Relaxed point defects in Cu7Sb (P21/m)

Each is one defect in a periodic cell, named by the atoms that it adds and removes. Nearby atoms may have rearranged, and its site needn't be the most stable one. Unless it was free, the lattice is the bulk crystal's, which may come from another functional.

One Cu vacancy (Cu69Sb10), relaxed in r2SCAN:
79
Lattice="-0.003 -8.443 4.5065 0.0059 -4.2215 -9.0129 10.88 0 9.1376" pbc="T T T"
Cu 0.046 -5.288 -7.45
Cu 0.033 -7.38 -6.062
Sb 1.406 -5.184 -5.251
Cu 4.165 -7.394 -3.665
Cu 1.577 -11.63 -3.56
Cu 1.603 -7.347 -3.632
Cu 1.625 -3.165 -3.532
Cu 0.044 -9.507 -2.924
Cu 2.926 -9.504 -2.938
Cu 2.968 -5.286 -2.943
Cu 5.46 -5.277 -2.943
Cu 0.026 -7.383 -1.582
Cu 2.972 -11.603 -1.434
Cu 2.893 -7.411 -1.43
Cu 5.426 -7.384 -1.43
Cu 2.987 -3.167 -1.431
Cu 5.474 -3.169 -1.419
Sb 1.429 -1.074 -0.76
Sb 1.401 -9.578 -0.728
Cu 4.206 -9.489 -0.68
Sb 1.435 -5.252 -0.749
Cu 4.214 -5.284 -0.684
Cu 6.713 -5.276 -0.695
Cu 4.201 -11.609 0.836
Cu 6.695 -11.608 0.836
Cu 4.173 -7.385 0.825
Cu 6.673 -7.385 0.798
Cu 4.18 -3.165 0.841
Cu 6.68 -3.165 0.82
Cu 1.591 -7.418 0.88
Sb 9.424 -7.392 0.873
Cu 1.616 -3.167 0.911
Cu 2.968 -9.496 1.558
Cu 5.456 -9.496 1.563
Cu 7.946 -9.507 1.584
Cu 0.034 -5.276 1.564
Cu 2.945 -5.283 1.559
Cu 5.447 -5.275 1.558
Cu 7.948 -5.266 1.564
Cu 2.944 -1.049 1.563
Cu 8 -11.605 3.145
Cu 2.918 -7.396 3.058
Cu 5.415 -7.389 3.073
Cu 7.9 -7.398 3.069
Cu 5.4 -3.167 3.081
Cu 7.881 -3.165 3.059
Cu 2.893 -3.139 3.083
Cu 9.295 -9.513 3.734
Cu 9.264 -5.309 3.701
Cu 4.213 -9.499 3.828
Cu 6.706 -9.504 3.817
Sb 1.442 -5.292 3.79
Cu 4.19 -5.273 3.821
Cu 6.684 -5.282 3.804
Cu 4.202 -1.06 3.831
Cu 6.696 -1.048 3.812
Cu 4.165 -7.388 5.333
Cu 6.659 -7.39 5.317
Cu 6.648 -3.164 5.317
Sb 9.411 -3.168 5.255
Sb 9.436 -7.397 5.352
Sb 9.55 -11.616 5.5
Cu 5.444 -9.498 6.074
Cu 7.951 -9.509 6.071
Cu 5.427 -5.281 6.068
Cu 7.927 -5.276 6.066
Cu 7.954 -1.044 6.088
Cu 10.861 -5.253 6.158
Cu 7.945 -3.156 7.535
Cu 5.438 -7.385 7.593
Cu 7.915 -7.376 7.567
Cu 10.751 -3.164 7.552
Cu 9.268 -9.47 8.21
Cu 9.267 -5.264 8.202
Cu 9.282 -1.04 8.247
Cu 6.695 -5.268 8.314
Sb 9.43 -7.368 9.84
Cu 10.83 -9.518 10.671
Cu 10.819 -7.397 12.072

One Sb vacancy (Cu70Sb9), relaxed in r2SCAN:
79
Lattice="-0.003 -8.443 4.5065 0.0059 -4.2215 -9.0129 10.88 0 9.1376" pbc="T T T"
Cu 0.048 -5.278 -7.439
Cu 0.06 -3.132 -6.122
Sb 1.345 -5.39 -5.207
Cu 1.623 -11.554 -3.658
Cu 4.198 -7.381 -3.68
Cu 1.6 -3.181 -3.675
Cu 1.494 -7.378 -3.463
Cu 3.001 -9.496 -2.961
Cu 2.975 -5.272 -2.974
Cu 5.463 -5.263 -2.952
Cu 2.923 -3.184 -1.465
Cu 2.893 -11.622 -1.436
Cu 3.014 -7.378 -1.437
Cu 5.492 -7.384 -1.424
Cu 5.434 -3.159 -1.425
Sb 1.4 -9.425 -0.836
Sb 1.388 -5.319 -0.839
Cu 4.222 -9.497 -0.694
Cu 4.219 -5.268 -0.686
Cu 6.723 -5.282 -0.682
Sb 1.47 -1.079 -0.718
Cu 4.185 -11.597 0.812
Cu 6.688 -11.599 0.811
Cu 4.197 -7.378 0.842
Cu 6.711 -7.389 0.835
Cu 4.173 -3.164 0.826
Cu 6.677 -3.169 0.822
Cu 1.641 -7.38 0.891
Cu 1.587 -3.196 0.925
Sb 9.556 -7.405 1.006
Cu 0.091 -9.495 1.541
Cu 2.934 -9.506 1.523
Cu 0.095 -5.29 1.548
Cu 5.456 -9.492 1.552
Cu 7.965 -9.486 1.595
Cu 2.921 -5.261 1.557
Cu 5.452 -5.28 1.566
Cu 7.977 -5.299 1.59
Cu 2.926 -1.055 1.578
Cu 0.077 -7.379 2.961
Cu 7.925 -11.615 3.087
Cu 5.425 -7.386 3.079
Cu 7.951 -7.392 3.143
Cu 2.902 -7.348 3.079
Cu 2.965 -3.16 3.078
Cu 5.45 -3.164 3.088
Cu 7.932 -3.163 3.052
Cu 4.208 -9.493 3.806
Cu 6.713 -9.492 3.811
Cu 9.311 -9.436 3.766
Cu 9.311 -5.352 3.774
Cu 4.215 -5.282 3.82
Cu 6.729 -5.28 3.813
Sb 1.35 -5.137 3.808
Cu 4.201 -1.042 3.809
Cu 6.707 -1.037 3.788
Sb 9.443 -11.621 5.344
Cu 4.186 -7.396 5.344
Cu 6.713 -7.381 5.311
Cu 9.288 -7.386 5.305
Cu 6.701 -3.156 5.338
Sb 9.439 -3.133 5.299
Cu 7.985 -9.442 6.028
Cu 8.01 -5.307 6.044
Cu 5.453 -9.499 6.061
Cu 10.652 -9.363 6.084
Cu 10.648 -5.386 6.084
Cu 5.489 -5.273 6.059
Cu 7.944 -1.056 6.087
Cu 7.958 -7.371 7.516
Cu 10.532 -7.37 7.479
Cu 10.816 -3.193 7.527
Cu 5.438 -7.378 7.571
Cu 8.008 -3.156 7.634
Cu 9.248 -9.47 8.2
Cu 9.267 -5.257 8.245
Cu 9.318 -1.079 8.226
Cu 6.723 -5.274 8.305
Sb 9.439 -7.384 9.924
